Relaxed point defects in Hf5ZrN6 (C2/m)

Each is one defect in a periodic cell, named by the atoms that it adds and removes. Nearby atoms may have rearranged, and its site needn't be the most stable one. Unless it was free, the lattice is the bulk crystal's, which may come from another functional.

Au in place of one Hf atom (AuHf29N36Zr6), relaxed in r2SCAN:
72
Lattice="0 9.6217 0 8.3328 -4.8108 -0.0039 3.697 0 -10.4764" pbc="T T T"
Hf 6.47 -1.574 -10.462
Hf 3.716 0.021 -10.457
Hf 3.69 3.223 -10.451
Hf 3.701 6.411 -10.475
Hf 9.27 -3.185 -10.435
N 4.74 1.677 -9.284
N 10.111 4.701 -9.339
N 10.127 -1.527 -9.247
N 7.431 -0.003 -9.167
N 10.175 1.637 -9.177
N 7.392 3.203 -9.187
N 4.661 4.824 -9.175
N 7.388 6.447 -9.185
N 4.603 7.99 -9.18
Hf 8.378 -1.618 -7.856
Zr 5.546 0.02 -7.873
Au 2.787 1.262 -7.856
Hf 8.318 1.613 -7.869
Hf 5.508 3.194 -7.86
Zr 2.776 4.772 -7.856
Hf 2.775 8.017 -7.857
Zr 8.341 4.831 -7.843
Hf 5.566 6.424 -7.847
N 6.493 -1.608 -6.529
N 9.224 0.013 -6.541
N 6.497 1.636 -6.53
N 9.282 3.179 -6.536
N 3.758 3.287 -6.468
N 6.454 4.808 -6.549
N 3.71 6.447 -6.538
N 9.146 -3.135 -6.435
N 3.773 -0.112 -6.375
Hf 10.168 -4.788 -5.26
Hf 4.615 1.627 -5.281
Hf 1.861 3.222 -5.262
Hf 7.415 3.236 -5.255
Hf 7.409 -0.001 -5.236
Hf 4.663 4.859 -5.19
Hf 1.852 6.411 -5.237
Hf 7.353 6.404 -5.183
Hf 4.652 7.965 -5.174
N 5.578 0.012 -3.961
N 2.763 1.631 -3.965
N 8.314 1.64 -3.969
N 5.538 3.167 -3.959
N 2.808 4.812 -3.955
N 2.757 8.011 -3.954
N 8.323 -1.623 -3.95
N 8.384 4.817 -3.94
N 5.537 6.462 -3.868
Hf 6.497 -1.597 -2.604
Zr 3.709 0.012 -2.612
Hf 0.928 1.62 -2.618
Hf 6.494 1.601 -2.627
Hf 3.691 3.215 -2.636
Zr 0.928 4.828 -2.618
Zr 6.478 4.824 -2.628
Hf 3.694 6.412 -2.612
Hf 0.928 8.01 -2.618
N 4.65 1.651 -1.372
N 7.425 -3.18 -1.274
N 4.65 -1.644 -1.281
N 1.804 0.007 -1.299
N 7.38 0 -1.285
N 1.865 3.188 -1.29
N 7.43 3.2 -1.286
N 4.61 4.822 -1.279
N 1.874 6.451 -1.27
Hf 2.836 1.593 -0.056
Hf 5.536 3.154 -0.065
Hf 5.525 0.049 -0.048
Hf 2.779 4.809 -0.003

Au in place of one Zr atom (AuHf30N36Zr5), relaxed in r2SCAN:
72
Lattice="0 9.6217 0 8.3328 -4.8108 -0.0039 3.697 0 -10.4764" pbc="T T T"
Hf 6.475 -1.595 -10.461
Hf 12.021 -1.594 -10.462
Hf 3.703 -0.005 -10.47
Hf 6.483 1.59 -10.476
Hf 9.265 -0.033 -10.447
N 10.073 1.714 -9.318
N 4.757 4.768 -9.254
N 10.144 -1.7 -9.22
N 7.441 0.001 -9.179
N 4.612 1.627 -9.182
N 7.389 3.166 -9.189
N 10.22 4.807 -9.175
N 7.385 6.444 -9.181
N 4.601 7.977 -9.177
Hf 8.36 -1.594 -7.866
Zr 5.564 -0.013 -7.853
Hf 2.776 1.642 -7.856
Hf 8.329 1.587 -7.856
Hf 5.525 3.218 -7.852
Zr 8.321 4.798 -7.864
Hf 5.555 6.395 -7.862
Hf 2.776 8.06 -7.857
Au 2.772 5.198 -7.847
N 9.273 -3.184 -6.535
N 6.496 -1.644 -6.528
N 3.666 -0.004 -6.541
N 9.124 -0.044 -6.462
N 6.501 1.632 -6.535
N 3.743 3.11 -6.497
N 9.284 3.166 -6.539
N 6.445 4.812 -6.537
N 3.816 6.527 -6.4
Hf 1.865 3.217 -5.254
Hf 7.409 3.216 -5.254
Hf 4.62 4.778 -5.269
Hf 4.648 -1.535 -5.177
Hf 7.359 0.003 -5.191
Hf 4.645 1.546 -5.2
Hf 10.176 1.585 -5.238
Hf 7.402 6.401 -5.24
Hf 1.85 9.617 -5.242
N 8.32 -1.636 -3.958
N 2.755 1.633 -3.957
N 8.328 1.626 -3.954
N 5.54 3.184 -3.957
N 2.804 4.814 -3.965
N 8.365 4.808 -3.957
N 5.539 6.436 -3.957
N 2.755 7.978 -3.959
N 5.592 -0.01 -3.881
Hf 6.494 -1.594 -2.599
Zr 3.699 0 -2.624
Hf 0.928 1.595 -2.618
Hf 6.48 1.588 -2.614
Hf 3.694 3.217 -2.641
Zr 0.928 4.796 -2.619
Zr 6.49 4.811 -2.616
Hf 3.708 6.399 -2.626
Hf 0.928 8.026 -2.618
N 4.597 4.801 -1.36
N 7.433 -3.178 -1.283
N 4.649 -1.627 -1.282
N 1.823 -0.002 -1.284
N 7.384 0.003 -1.275
N 4.649 1.626 -1.283
N 1.869 3.174 -1.282
N 7.433 3.167 -1.281
N 1.86 6.437 -1.285
Hf 5.54 3.276 -0.062
Hf 2.831 4.813 -0.047
Hf 0.012 6.395 0
Hf 5.543 6.357 -0.04

Au in place of one N atom (AuHf30N35Zr6), relaxed in r2SCAN:
72
Lattice="0 9.6217 0 8.3328 -4.8108 -0.0039 3.697 0 -10.4764" pbc="T T T"
Hf 9.277 -3.221 -10.477
Hf 6.463 -1.571 -10.476
Hf 6.466 4.79 -10.476
N 10.125 -1.606 -9.2
N 7.465 -0.012 -9.184
Au 4.621 1.606 -9.156
N 10.164 1.63 -9.188
N 7.43 3.194 -9.197
N 10.17 4.785 -9.193
N 4.656 4.859 -9.184
N 7.383 6.443 -9.199
N 4.603 7.952 -9.192
Hf 8.331 -1.601 -7.853
Hf 8.304 1.603 -7.86
Zr 2.785 4.788 -7.857
Hf 2.782 8.047 -7.86
Zr 8.326 4.815 -7.846
Hf 5.549 6.413 -7.846
Hf 10.895 -3.207 -7.736
Zr 5.646 -0.165 -7.725
Hf 5.65 3.389 -7.732
N 6.525 -1.687 -6.457
N 3.653 -0.018 -6.496
N 9.23 0.011 -6.538
N 6.516 1.635 -6.504
N 3.7 3.205 -6.482
N 9.276 3.171 -6.534
N 6.479 4.871 -6.452
N 3.706 6.441 -6.533
N 9.205 -3.18 -6.439
Hf 4.626 1.592 -5.282
Hf 10.183 1.593 -5.254
Hf 7.415 0.006 -5.227
Hf 1.841 3.234 -5.215
Hf 7.414 3.215 -5.223
Hf 4.618 4.823 -5.219
Hf 7.402 6.405 -5.202
Hf 4.615 8.019 -5.223
Hf 1.845 9.61 -5.214
N 5.577 0 -3.966
N 2.758 1.633 -3.955
N 8.328 1.628 -3.967
N 5.53 3.178 -3.973
N 8.322 -1.632 -3.928
N 2.806 4.819 -3.942
N 8.369 4.81 -3.929
N 5.522 6.442 -3.929
N 2.759 7.983 -3.947
Hf 6.479 1.601 -2.652
Hf 6.468 -1.603 -2.638
Zr 3.709 -0.006 -2.637
Hf 0.928 1.596 -2.581
Hf 3.71 3.217 -2.642
Zr 0.93 4.822 -2.634
Zr 6.471 4.807 -2.628
Hf 3.698 6.412 -2.611
Hf 0.931 8.005 -2.641
N 7.339 0.052 -1.364
N 4.712 1.634 -1.367
N 7.396 3.113 -1.358
N 7.397 -3.17 -1.329
N 4.641 -1.644 -1.291
N 1.829 -0.028 -1.337
N 1.883 3.202 -1.332
N 4.587 4.823 -1.294
N 1.878 6.443 -1.286
Hf 8.235 4.654 -0.153
Hf 8.249 -1.438 -0.141
Hf 2.965 1.59 -0.147
Hf 5.552 -0.007 -0.012
Hf 5.554 3.22 -0.016
Hf 0.01 6.398 -0.013
